Relaxed structures from a DFT study of the aqueous cleavage of the Zr-O bond of Zr(OH)3-OSi(OH)3 (a cluster model of a silicate of Zr) by H2O2 (keeping its O-O bond); 3 further explicit waters

They can include metastable forms and fragments. Learned potentials proposed many of the starting structures.

The reactants' complex (14 H, 12 O, 1 Si and 1 Zr atoms, singlet), relaxed in B3LYP-D4 in a continuum of water:
28
pbc="F F F"
O 0.443 -0.073 -2.243
Si 1.74 -0.245 -1.235
O 2.102 -1.83 -1.122
O 3.101 0.406 -1.889
O 1.372 0.434 0.188
Zr -0.028 1.053 1.479
O -1.912 0.324 1.207
O -0.37 2.8 0.509
O 0.325 1.773 3.298
O -1.992 -1.22 -1.747
O -1.989 -1.752 -0.409
O 0.377 -1.033 2.402
O 0.244 -2.929 0.509
O -0.544 2.406 -2.155
H 0.048 0.847 -2.269
H 1.492 -2.362 -0.554
H 3.117 1.359 -2.06
H -2.628 0.944 1
H -0.756 3.608 0.874
H 1.179 1.875 3.743
H -1.061 -0.902 -1.885
H -2.007 -0.936 0.185
H -0.123 -1.287 3.193
H 0.346 -1.812 1.78
H -0.605 -2.625 0.093
H 0.14 -3.873 0.7
H -0.534 2.614 -1.181
H -1.478 2.438 -2.413

The products' complex (14 H, 12 O, 1 Si and 1 Zr atoms, singlet), relaxed in B3LYP-D4 in a continuum of water:
28
pbc="F F F"
O -0.344 -0.732 -2.813
Si -1.603 -0.971 -1.813
O -2.853 -1.274 -2.827
O -1.432 -2.249 -0.808
O -1.85 0.402 -0.934
Zr 1.722 1.302 0.189
O 2.276 -0.413 1.577
O 1.681 -0.147 -1.27
O 0.429 1.796 1.712
O 2.872 2.858 -0.409
O 3.608 1.934 0.498
O 0.011 -1.863 1.528
O 0.097 2.253 -1.081
O -1.682 0.242 1.713
H 0.495 -0.488 -2.313
H -3.728 -1.443 -2.448
H 0.318 2.49 -1.996
H 1.508 -1.053 1.627
H 2.159 -0.974 -1.11
H 3.061 -0.936 1.348
H -0.09 -2.595 2.155
H -0.858 -2.168 -0.009
H -1.92 0.329 0.058
H -0.936 0.911 1.799
H -0.696 1.647 -1.123
H -0.66 -1.183 1.791
H -2.37 0.494 2.347
H 0.785 1.832 2.612

An intermediate (14 H, 12 O, 1 Si and 1 Zr atoms, singlet), relaxed in B3LYP-D4 in a continuum of water:
28
pbc="F F F"
O 0.33 -1.726 -2.883
Si 0.107 -0.419 -1.918
O -1.526 -0.454 -1.656
O 0.572 0.916 -2.751
O 0.88 -0.498 -0.507
Zr 0.793 -0.376 1.51
O 0.451 -2.623 1.299
O 2.184 -0.771 2.892
O 1.925 1.568 1.083
O -1.079 -0.48 2.294
O -0.644 0.933 2.183
O -1.849 1.763 -0.049
O -1.782 -2.838 -0.142
O 0.528 2.879 -0.802
H 1.228 -1.935 -3.177
H -1.836 0.295 -1.089
H -1.808 -2.018 -0.686
H 0.345 -3.114 2.129
H 3.117 -0.982 2.742
H 2.112 2.137 1.847
H -1.491 1.49 0.844
H 0.659 1.728 -2.198
H -0.408 2.689 -0.543
H -2.688 2.219 0.117
H -1.802 -3.566 -0.781
H -0.378 -2.795 0.76
H 0.593 3.838 -0.924
H 1.467 2.143 0.408

An intermediate (14 H, 12 O, 1 Si and 1 Zr atoms, singlet), relaxed in B3LYP-D4 in a continuum of water:
28
pbc="F F F"
O -2.76 1.045 2.386
Si -1.978 0.164 1.24
O -1.814 -1.349 1.894
O -2.916 0.176 -0.1
O -0.475 0.636 0.932
Zr 1.485 0.166 0.6
O 2.407 0.97 2.17
O 1.824 1.588 -0.801
O 2.916 -1.153 -0.097
O 1.177 -2.055 -1.794
O 0.313 -1.26 -0.952
O 0.89 -1.641 1.972
O -1.385 0.124 -2.362
O -0.167 2.485 -2.362
H -3.171 1.88 2.117
H -2.577 -1.811 2.273
H -2.453 0.127 -0.972
H 2.473 0.67 3.086
H 2.676 1.699 -1.249
H 3.37 -1.798 0.464
H 2.041 -1.886 -1.307
H -0.284 -0.77 -1.602
H 1.247 -2.511 1.734
H -0.089 -1.749 2.051
H -1.675 -0.15 -3.245
H -0.988 1.039 -2.451
H 0.583 2.217 -1.763
H -0.669 3.148 -1.864

An intermediate (14 H, 12 O, 1 Si and 1 Zr atoms, singlet), relaxed in B3LYP-D4 in a continuum of water:
28
pbc="F F F"
O 1.508 1.695 -1.684
Si 1.722 1.137 -0.142
O 1.324 2.269 0.979
O 3.335 0.82 -0.045
O 0.784 -0.156 0.023
Zr -1.066 -0.543 0.987
O -1.402 -1.42 -1.149
O -0.771 1.062 2.26
O -2.987 -1.044 1.302
O -0.24 -1.676 2.522
O -0.406 -2.649 1.437
O -0.881 0.793 -2.668
O -1.877 1.289 -0.204
O 1.943 -2.61 0.292
H 2.008 2.465 -1.993
H 0.549 1.987 1.536
H -1.638 1.296 -1.164
H -1.204 -0.759 -1.859
H -0.479 0.871 3.163
H -2.298 -1.748 -1.328
H 0.023 1.157 -2.514
H 3.714 0.663 0.833
H 1.712 -1.667 0.102
H 2.705 -2.574 0.892
H -1.677 2.171 0.148
H -1.154 1.071 -3.555
H 0.532 -2.784 1.077
H -3.779 -1.115 0.754

An intermediate (14 H, 12 O, 1 Si and 1 Zr atoms, singlet), relaxed in B3LYP-D4 in a continuum of water:
28
pbc="F F F"
O -0.085 -1.351 -2.576
Si -1.264 -1.241 -1.471
O -2.711 -1.012 -2.209
O -1.505 -2.578 -0.569
O -0.839 0.018 -0.477
Zr 1.413 1.171 0.018
O 1.759 -0.803 1.113
O 1.858 0.082 -1.719
O 0.265 1.74 1.66
O 2.75 2.675 -0.129
O 3.282 1.552 0.688
O -0.427 -2.136 1.895
O 0.221 2.654 -1.288
O -1.783 0.197 2.019
H 0.751 -0.825 -2.325
H -2.745 -0.395 -2.956
H 0.709 3.195 -1.93
H 0.975 -1.343 1.415
H 2.347 0.516 -2.435
H 2.391 -1.423 0.716
H -0.378 -2.745 2.648
H -1.1 -2.581 0.333
H -1.364 0.096 0.365
H -1.051 0.888 2.055
H -0.533 2.272 -1.768
H -1.019 -1.391 2.165
H -2.599 0.611 2.333
H 0.683 2.156 2.428
